Relaxed surfaces of Ca2SiB2O7 (P-421m)

Miller indices refer to the conventional cell with roughly a = 7.1 Å, c = 4.8 Å. A slab's termination, or an adsorbate's site, needn't be the most stable one. Unless it was free, the lattice is the bulk crystal's, which may come from another functional.

A (201) slab (16 B, 16 Ca, 56 O and 8 Si atoms), relaxed in r2SCAN:
96
Lattice="7.1027 0 0 0 11.9518 0 0 0 26.2341" pbc="T T F"
O 6.305 11.751 7.639
O 5.838 3.533 7.856
O 3.015 11.334 7.918
O 3.816 8.474 8.137
O 3.567 3.271 8.238
B 4.624 4.161 8.221
Ca 4.614 1.128 8.274
Ca 5.936 7.27 8.405
O 0.416 5.516 8.504
O 4.532 5.443 8.624
B 6.2 10.862 8.605
O 1.251 2.926 8.676
Si 3.496 9.976 8.65
Si 0.016 4.007 8.807
Ca 1.201 0.583 8.944
Ca 2.362 6.646 9.033
O 0.749 8.239 9.057
B 2.56 3.234 9.31
O 5.023 10.444 9.253
O 0.239 10.561 9.356
B 1.007 9.38 9.771
O 2.42 9.806 9.929
O 2.982 1.732 10.027
O 6.063 1.357 10.091
O 2.574 4.252 10.243
O 6.507 3.811 10.346
O 5.793 7.353 10.843
B 6.134 2.422 10.972
Ca 4.63 5.042 11.136
O 3.502 7.205 11.156
B 4.603 8.035 11.291
O 0.513 9.228 11.337
Ca 6.072 11.146 11.338
Si 3.534 1.692 11.578
O 1.238 6.679 11.614
O 4.77 2.771 11.689
O 1.036 0.15 11.826
Si 0.023 7.753 11.775
O 4.641 9.225 11.855
Ca 1.128 4.354 12.017
O 4.111 0.252 12.131
O 7.07 2.323 12.099
Ca 2.431 10.311 12.197
B 2.546 7.025 12.317
B 0.948 1.332 12.508
O 2.286 2.133 12.565
O 3.017 5.662 12.912
O 6.04 5.295 12.999
O 2.489 8.056 13.236
O 6.568 7.689 13.322
B 4.499 0.068 13.726
O 5.837 11.218 13.669
B 6.097 6.326 13.918
Ca 5.983 3.04 14.037
O 0.56 1.147 14.103
O 3.518 11.028 14.135
Ca 4.679 8.998 14.217
O 4.587 1.25 14.408
O 1.09 4.126 14.379
Si 3.574 5.598 14.459
O 1.219 10.581 14.545
O 4.79 6.672 14.62
Si 7.085 11.659 14.656
Ca 2.521 2.205 14.897
O 4.064 4.124 14.897
B 1.051 5.317 14.943
O 7.053 6.146 15.078
Ca 1.079 8.309 15.098
B 2.583 10.93 15.262
O 2.242 5.999 15.391
O 2.956 9.541 15.888
O 6.125 9.1 15.991
O 2.512 0.043 16.143
O 6.533 11.619 16.207
O 5.971 3.545 16.305
B 4.559 3.972 16.463
O 3.79 2.791 16.878
B 6.111 10.117 16.924
O 1.472 2.908 16.981
O 4.3 5.112 17.177
Ca 5.914 6.705 17.201
Ca 4.753 0.816 17.29
Si 3.567 9.344 17.427
B 2.649 2.489 17.629
Si 7.048 3.375 17.584
O 0.981 7.909 17.61
O 4.802 10.425 17.558
O 3.967 7.836 17.73
Ca 2.384 6.081 17.829
Ca 1.063 0.271 17.96
B 1.073 9.19 18.013
O 0.016 10.08 17.996
O 0.265 4.878 18.097
O 6.566 2.018 18.316
O 2.287 9.818 18.378
O 2.754 1.6 18.595

A (100) slab (8 B, 8 Ca, 28 O and 4 Si atoms), relaxed in r2SCAN:
48
Lattice="4.8062 0 0 0 7.1027 0 0 0 28.1786" pbc="T T F"
O 0.981 6.5 7.556
O 1.219 2.644 7.8
Ca 2.175 4.751 7.753
B 4.772 2.504 8.176
O 4.043 1.304 8.31
O 4.017 3.604 8.655
Si 0.116 7.063 8.736
O 3.905 5.867 9.32
B 4.586 4.55 9.696
O 1.161 4.574 9.809
Ca 2.412 2.345 9.896
O 0.931 0.522 10.072
O 3.889 4.082 11.022
Ca 2.451 5.973 11.192
O 3.632 1.012 11.309
B 0.207 0.927 11.377
O 0.92 2.304 11.734
Si 0.004 3.542 12.285
O 0.772 0.015 12.362
O 0.884 4.804 12.856
O 3.605 6.074 13.339
B 0.178 6.159 13.274
Ca 2.469 1.136 13.464
O 3.919 2.972 13.539
O 0.887 6.523 14.64
Ca 2.337 4.688 14.714
O 1.201 2.523 14.839
B 4.629 2.607 14.905
O 3.922 1.253 15.323
O 4.034 3.566 15.817
Si 4.803 7.094 15.894
O 3.886 5.856 16.445
B 4.6 4.478 16.802
O 1.174 4.563 16.869
Ca 2.355 2.422 16.986
O 0.917 0.531 17.157
O 3.875 4.073 18.107
Ca 2.394 5.896 18.283
O 3.645 1.023 18.369
B 0.22 0.999 18.483
O 0.901 2.315 18.859
Si 4.69 3.512 19.443
O 0.789 0.053 19.524
O 0.763 4.855 19.869
B 0.035 6.055 20.003
Ca 2.631 1.2 20.425
O 3.587 6.195 20.378
O 3.825 2.949 20.622

A (111) slab (24 B, 24 Ca, 84 O and 12 Si atoms), relaxed in r2SCAN with the first 58 atoms held:
144
Lattice="8.576 0 0 3.1889 16.284 0 0 0 25.4372" pbc="T T F"
O 0.781 1.016 10.893
B 2.305 1.433 10.851
O 2.222 3.01 10.893
O 6.664 9.158 10.893
B 8.187 9.575 10.851
O 8.104 11.152 10.893
Ca 8.449 3.19 10.982
Ca 5.755 11.332 10.982
O 6.558 4.556 11.09
O 3.864 12.698 11.09
B 5.451 3.709 11.509
B 7.014 5.873 11.509
B 2.757 11.851 11.509
B 4.321 14.015 11.509
O 6.17 2.342 11.842
O 8.538 5.619 11.842
O 2.013 7.84 11.779
O 3.477 10.484 11.842
O 5.844 13.761 11.842
O 7.895 15.982 11.779
O 2.761 1.103 12.192
Ca 3.868 6.499 12.227
O 8.644 9.245 12.192
Ca 9.751 14.641 12.227
O 4.613 4.176 12.505
O 6.308 6.522 12.505
O 10.495 12.318 12.505
O 3.615 14.664 12.505
B 3.868 0.303 12.696
B 9.751 8.445 12.696
O 8.893 2.869 13.249
O 6.2 11.011 13.249
Ca 0.87 0.482 13.414
Si 6.13 1.767 13.377
Ca 2.757 3.094 13.414
Si 9.071 5.838 13.377
Ca 6.753 8.624 13.414
Si 3.437 9.909 13.377
Ca 8.64 11.236 13.414
Si 6.378 13.98 13.377
O 7.097 0.464 13.614
O 2.036 5.329 13.614
O 4.404 8.606 13.614
O 7.919 13.471 13.614
O 4.589 1.3 13.688
O 9.031 7.448 13.688
O 1.896 9.442 13.688
O 6.338 15.59 13.688
B 8.187 3.379 14.323
B 5.494 11.521 14.323
O 6.664 2.962 14.365
O 8.104 4.956 14.365
O 3.97 11.104 14.365
O 5.411 13.098 14.365
Ca 5.755 5.136 14.455
Ca 3.062 13.278 14.455
O 3.864 6.502 14.562
O 9.747 14.644 14.562
O 0.659 2.607 7.524
O 6.433 10.845 7.488
Ca 2.498 1.306 7.768
B 5.65 9.972 8.249
B 7.009 11.861 8.234
B 8.325 1.778 8.263
B 1.163 3.738 8.276
O 0.323 0.492 8.429
O 2.562 3.593 8.429
O 4.708 5.932 8.382
O 6.145 8.672 8.373
O 8.402 11.816 8.366
O 10.535 14.043 8.376
O 2.755 7.419 8.617
O 8.483 15.436 8.616
O 7.245 2.257 8.847
Ca 6.423 4.742 8.792
Ca 3.711 12.718 8.763
O 8.931 4.582 8.876
B 3.93 6.869 8.939
O 4.58 10.442 8.946
O 6.234 12.755 8.919
B 9.406 14.476 8.918
O 3.024 0.896 9.761
O 8.922 9.066 9.82
Ca 9.557 6.756 9.925
Si 6.148 7.995 9.863
Ca 2.701 9.26 9.922
Si 9.04 12.004 9.857
Ca 5.535 1.018 9.995
Si 3.177 3.991 9.989
Ca 6.803 14.754 9.986
Si 3.349 16.087 9.987
O 4.718 3.404 10.113
O 7.09 6.658 10.102
O 10.605 11.562 10.108
O 8.908 13.625 10.147
O 4.368 14.804 10.123
O 4.587 7.6 10.155
O 2.853 5.44 10.462
O 10.446 15.931 10.48
B 2.76 5.661 14.981
B 4.322 7.808 14.989
B 8.659 13.771 14.965
B 10.236 15.959 14.956
O 1.924 1.635 15.26
O 3.492 4.288 15.304
O 5.817 7.565 15.308
O 7.899 9.865 15.299
O 9.352 12.475 15.312
O 3.133 15.687 15.305
Ca 3.737 0.415 15.718
O 8.609 3.075 15.697
O 5.912 11.209 15.692
Ca 9.789 8.4 15.836
O 1.888 6.116 15.919
O 3.581 8.49 15.91
O 6.32 0.297 15.991
O 7.838 14.3 15.991
B 7.027 10.368 16.249
B 1.161 2.289 16.253
Ca 6.646 2.441 16.702
Ca 6.004 13.226 16.705
Si 3.472 3.626 16.828
Ca 8.733 5.206 16.771
Si 6.465 7.773 16.828
Ca 3.999 10.359 16.787
Si 9.31 11.719 16.805
Si 3.819 15.968 16.801
O 4.4 2.298 16.885
O 6.311 4.728 16.867
O 7.985 7.302 16.89
O 10.314 10.513 16.928
O 5.312 15.414 16.903
O 3.687 12.839 16.951
O 0.398 1.24 17.195
O 1.902 3.242 17.157
O 6.312 9.391 17.161
O 7.751 11.493 17.212
B 5.318 5.447 17.497
B 2.705 13.541 17.501
Ca 9.089 15.148 17.594
O 9.976 13.049 17.743
O 4.105 4.816 17.799
O 5.497 6.796 17.78
O 11.373 14.945 17.757

A (111) slab (12 B, 12 Ca, 42 O and 6 Si atoms), relaxed in r2SCAN with the first 29 atoms held:
72
Lattice="8.576 0 0 2.6935 8.142 0 0 0 25.3295" pbc="T T F"
B 7.939 2.638 10.743
O 7.857 1.061 10.785
O 6.416 3.055 10.785
Ca 5.508 0.881 10.875
O 6.31 7.657 10.982
B 2.51 0.362 11.401
B 6.767 6.34 11.401
O 3.229 1.729 11.735
O 1.765 4.373 11.671
O 8.29 6.594 11.735
O 8.396 2.968 12.085
Ca 3.621 5.714 12.119
O 6.06 5.691 12.397
O 4.365 8.037 12.397
B 9.503 3.768 12.589
O 5.952 1.202 13.142
Ca 8.392 0.977 13.306
Si 3.189 2.304 13.27
Ca 6.505 3.589 13.306
Si 8.824 6.375 13.27
O 4.156 3.607 13.506
O 10.364 6.884 13.506
O 1.648 2.771 13.58
O 8.784 4.765 13.58
B 5.246 0.692 14.215
O 3.723 1.109 14.258
Ca 5.508 7.077 14.347
O 7.857 7.257 14.258
O 3.616 5.711 14.455
O 6.34 1.482 7.588
O 4.481 6.335 8.029
B 6.806 0.341 8.223
B 5.403 2.283 8.223
B 3.468 5.603 8.195
O 8.193 0.229 8.338
O 5.732 3.636 8.338
O 2.437 4.859 8.253
Ca 6.242 7.607 8.638
O 4.308 1.743 8.839
O 8.643 7.613 8.839
Ca 2.511 3.005 9.753
O 8.707 3.192 9.755
Ca 9.276 5.511 9.753
Si 0.2 0.063 9.863
Si 5.757 4.241 9.863
O 1.771 0.61 10.055
O 6.77 5.561 10.055
O 4.289 4.424 10.424
O 2.606 6.754 10.424
B 4.085 4.385 14.801
B 2.505 6.572 14.801
O 5.569 4.647 15.232
O 3.219 7.899 15.232
O 7.59 2.386 15.269
Ca 9.385 3.683 15.531
O 5.658 0.99 15.621
O 3.346 3.778 15.87
O 10.272 6.061 15.87
B 6.76 1.786 16.2
Ca 3.712 1.71 16.545
Ca 8.424 7.058 16.545
Si 0.48 0.485 16.71
Si 6.246 4.374 16.71
O 1.458 1.738 16.848
O 7.743 4.91 16.848
O 6.126 7.524 16.906
O 7.496 0.746 17.135
O 6.004 2.812 17.135
Ca 2.94 5.222 17.433
B 5.138 6.81 17.435
O 5.224 5.412 17.679
O 3.838 7.331 17.679

A (311) slab (24 B, 24 Ca, 84 O and 12 Si atoms), relaxed in r2SCAN with the first 55 atoms held:
144
Lattice="8.576 0 0 0.4954 13.8942 0 0 0 28.2672" pbc="T T F"
O 2.013 7.567 11.765
Si 3.189 3.211 12.115
Si 3.437 10.158 12.115
B 5.494 12.027 12.129
O 7.306 1.335 12.19
B 1.175 8.55 12.257
O 3.97 11.687 12.373
B 7.014 5.729 12.514
O 0.783 13.311 12.533
O 4.73 2.889 12.575
O 1.896 9.909 12.618
O 6.558 4.379 12.81
Ca 3.868 6.63 12.823
Ca 6.753 9.063 12.789
O 8.538 5.676 12.93
O 4.404 9.148 12.971
O 6.308 6.789 13.052
O 2.222 2.941 13.412
Ca 8.449 3.142 13.399
O 3.011 0.576 13.489
Ca 5.451 0.853 13.519
O 5.95 12.412 13.456
B 5.451 3.855 13.596
O 0.455 8.182 13.614
O 7.895 10.988 13.8
B 2.305 1.554 14.163
O 4.613 4.756 14.225
Si 0.495 6.632 14.15
Si 0.743 13.58 14.15
B 7.057 11.971 14.292
O 0.781 1.214 14.408
B 4.321 9.15 14.549
O 6.17 2.838 14.568
O 2.036 6.31 14.609
O 7.778 13.33 14.653
O 3.864 7.8 14.845
Ca 4.059 12.484 14.824
Ca 1.175 10.051 14.858
O 5.844 9.097 14.965
O 1.71 12.569 15.006
O 3.615 10.21 15.087
O 8.104 6.362 15.446
Ca 5.755 6.563 15.434
O 2.761 1.939 15.49
O 0.317 3.997 15.523
Ca 2.757 4.274 15.554
B 2.757 7.276 15.631
O 6.338 11.603 15.649
O 4.706 0.515 15.835
Si 6.13 3.107 16.185
B 8.187 4.975 16.198
Si 6.378 10.054 16.185
B 3.868 1.498 16.327
O 1.919 8.177 16.26
O 6.664 4.635 16.443
O 0.462 11.894 7.584
O 2.198 9.796 8.44
Si 0.869 10.776 8.591
Ca 1.194 13.782 8.611
O 3.974 11.367 8.706
O 1.191 2.129 8.762
B 4.385 12.688 8.8
Ca 3.54 2.184 8.897
O 5.797 12.743 8.895
O 3.556 13.725 8.888
O 8.206 9.929 9.236
O 2.608 5.521 9.287
Ca 5.947 10.404 9.392
B 2.916 10.675 9.41
O 0.371 7.561 9.475
Ca 2.62 7.746 9.524
O 5.66 1.366 9.578
O 4.546 4.117 9.679
O 1.773 11.535 9.867
B 0.71 2.258 10.029
B 3.48 4.843 10.044
B 8.318 8.601 10.042
Si 6.344 13.78 10.102
O 6.711 8.357 10.222
O 3.545 9.861 10.477
O 7.876 13.346 10.505
O 0.154 3.338 10.641
O 4.54 6.94 10.596
O 0.595 0.95 10.685
Ca 0.818 5.558 10.676
Si 6.071 6.993 10.709
Ca 6.361 3.157 10.776
O 2.893 2.143 10.964
O 7.048 5.769 10.958
O 8.655 9.018 11.4
O 5.377 13.356 11.365
O 3.03 4.733 11.494
O 6.218 11.026 11.461
Ca 3.044 13.827 11.48
B 8.123 0.441 11.553
Ca 8.6 11.364 11.65
O 3.483 6.271 16.533
O 7.93 9.711 16.628
O 4.588 2.87 16.69
B 1.609 12.59 16.658
O 7.134 2.016 16.751
O 1.151 11.193 16.839
O 3.045 12.546 16.975
Ca 7.003 13.713 17.02
Ca 0.787 2.043 17.097
O 0.833 13.574 17.215
O 5.428 9.781 17.469
Ca 3.125 9.918 17.535
O 8.673 5.309 17.57
O 6.284 7.447 17.55
B 8.729 10.538 17.571
O 3.209 1.123 17.693
Ca 8.703 7.619 17.672
O 2.076 3.951 17.826
B 1.414 5.07 18.046
Si 3.573 6.431 18.198
Si 3.79 13.448 18.163
B 5.51 8.378 18.259
O 5.235 12.822 18.273
O 4.075 7.978 18.433
O 1.965 6.245 18.603
O 0.913 9.596 18.566
O 7.98 11.313 18.592
O 4.465 5.329 18.891
Ca 6.675 5.486 18.997
O 6.565 0.942 19.12
Ca 4.202 2.897 19.102
B 7.236 2.224 19.223
O 8.589 2.081 19.264
O 6.475 3.325 19.359
O 2.747 13.166 19.471
O 6.024 8.86 19.566
O 3.476 10.884 19.66
Ca 8.949 13.764 19.749
Si 8.852 10.493 19.784
Ca 5.752 11.292 19.788
O 7.852 7.342 19.892
B 2.603 11.837 19.875
B 7.247 8.49 20.085
B 5.667 0.366 20.164
O 4.539 1.021 20.379
O 1.301 11.562 20.443
O 7.894 9.643 20.739
O 6.763 13.128 20.666

A (221) slab (20 B, 20 Ca, 70 O and 10 Si atoms), relaxed in r2SCAN with the first 43 atoms held:
120
Lattice="10.0447 0 0 5.0223 10.8454 0 0 0 25.5438" pbc="T T F"
O 5.512 0.544 10.808
O 9.555 0.544 10.808
O 7.533 5.627 10.819
O 4.533 5.991 10.763
O 10.534 5.991 10.763
O 1.281 2.504 10.939
O 3.741 2.504 10.939
B 2.511 1.551 11.216
Ca 5.922 9.531 11.225
Ca 9.145 9.531 11.225
B 7.533 6.901 11.357
O 7.533 0.095 11.961
Ca 7.533 3.602 11.976
B 6.199 0.609 12.23
B 8.868 0.609 12.23
Si 5.022 6.194 12.315
Si 10.045 6.194 12.315
O 6.304 7.217 12.297
O 8.763 7.217 12.297
Ca 12.556 8.696 12.606
O 2.511 1.447 12.668
O 2.511 4.642 12.704
O 6.086 1.83 12.868
O 8.981 1.83 12.868
O 5.512 4.804 13.034
O 9.555 4.804 13.034
O 7.533 9.887 13.044
O 10.534 10.251 12.989
O 14.577 10.251 12.989
O 3.741 6.763 13.165
O 11.326 6.763 13.165
B 12.556 5.811 13.442
Ca 4.122 2.946 13.451
Ca 10.945 2.946 13.451
B 2.511 0.315 13.582
O 7.533 4.355 14.187
Ca 7.533 7.862 14.202
O 1.281 0.631 14.522
O 3.741 0.631 14.522
B 6.199 4.869 14.456
B 8.868 4.869 14.456
Si 5.022 10.454 14.54
Si 10.045 10.454 14.54
O 2.511 2.321 7.422
O 7.533 4.024 7.596
Ca 12.556 5.767 7.563
B 7.533 2.763 7.739
O 11.122 9.569 7.732
O 13.989 9.569 7.732
O 7.533 1.52 7.763
B 1.319 2.782 8.058
B 3.704 2.782 8.058
O 3.928 4.089 8.228
O 11.139 4.089 8.228
Ca 2.511 0.092 8.28
O 7.533 6.778 8.342
O 4.467 6.899 8.444
O 10.6 6.899 8.444
Si 4.77 8.548 8.538
Si 10.297 8.548 8.538
O 4.433 1.723 8.592
O 10.634 1.723 8.592
O 6.342 8.934 8.622
O 8.725 8.934 8.622
Ca 6.027 5.131 9.011
Ca 9.04 5.131 9.011
B 7.533 7.968 8.972
Ca 12.556 10.624 9.097
O 12.556 6.552 9.745
B 3.887 6.963 9.887
B 11.18 6.963 9.887
O 6.138 3.134 10.107
O 8.929 3.134 10.107
Si 5.069 1.989 10.151
Si 9.998 1.989 10.151
O 4.137 8.372 10.164
O 10.93 8.372 10.164
O 7.533 8.027 10.439
O 2.511 0.371 10.457
Ca 2.511 4.387 10.573
Ca 7.533 2.204 14.831
O 12.556 5.751 14.879
O 12.556 8.989 14.882
O 5.385 8.979 14.972
O 9.682 8.979 14.972
O 6.11 6.085 15.082
O 8.957 6.085 15.082
O 2.511 3.327 15.217
O 5.544 3.664 15.172
O 9.523 3.664 15.172
B 12.556 10.242 15.245
O 6.356 0.197 15.407
O 8.711 0.197 15.407
B 2.511 4.6 15.834
Ca 4.267 7.204 15.897
Ca 10.8 7.204 15.897
O 7.533 8.766 16.501
Ca 2.511 1.217 16.589
Si 4.938 3.794 16.722
Si 10.129 3.794 16.722
O 3.752 4.888 16.712
O 11.315 4.888 16.712
Ca 7.533 6.499 17.117
B 6.285 9.03 17.18
B 8.782 9.03 17.18
O 7.533 2.233 17.333
O 4.489 2.375 17.281
O 10.578 2.375 17.281
O 5.994 10.335 17.448
O 9.073 10.335 17.448
B 7.533 3.574 17.506
O 6.346 4.324 17.543
O 8.721 4.324 17.543
O 12.556 7.742 17.494
O 5.654 7.902 17.579
O 9.413 7.902 17.579
Ca 5.744 0.706 17.855
Ca 9.323 0.706 17.855
B 12.556 8.876 18
O 12.556 10.094 18.383
